Relaxed surfaces of Al2SbBi (I-42d)

Miller indices refer to the conventional cell with roughly a = 6.3 Å, c = 12.6 Å. A slab's termination, or an adsorbate's site, needn't be the most stable one. Unless it was free, the lattice is the bulk crystal's, which may come from another functional.

A (110) slab with N added as an adsorbate (8 Al, 4 Bi, 1 N and 4 Sb atoms, net moment 1 μB), relaxed in r2SCAN with the first 8 atoms held:
17
Lattice="7.6638 0 0 -2.5169 7.2387 0 0 0 21.2029" pbc="T T F"
Sb 2.577 3.626 5.746
Bi -2.467 7.191 5.7
Al 0.302 2.536 6.58
Al 2.838 6.127 6.617
Al 3.669 2.791 8.05
Al -1.388 6.49 8.152
Sb 3.695 0.102 8.298
Bi 6.261 3.721 8.332
Bi 2.482 3.708 10.435
Sb 7.551 0.07 10.461
Al 2.464 6.483 10.508
Al -0.179 2.822 10.699
N 6.276 3.731 11.773
Al 4.521 3.059 12.198
Al -1.338 5.63 12.151
Bi 3.551 0.228 12.618
Sb 5.984 3.99 14.138

A (110) slab (8 Al, 4 Bi and 4 Sb atoms), relaxed in r2SCAN with the first 8 atoms held:
16
Lattice="7.6638 0 0 -2.5169 7.2387 0 0 0 21.2029" pbc="T T F"
Sb 2.577 3.626 5.746
Bi -2.467 7.191 5.7
Al 0.302 2.536 6.58
Al 2.838 6.127 6.617
Al 3.669 2.791 8.05
Al -1.388 6.49 8.152
Sb 3.695 0.102 8.298
Bi 6.261 3.721 8.332
Sb 7.53 0.1 10.405
Bi 2.436 3.717 10.373
Al 2.447 6.489 10.549
Al -0.155 2.789 10.654
Al 4.144 2.535 12.127
Al -0.984 6.124 12.083
Sb -1.243 3.622 12.959
Bi 1.372 7.191 13.01
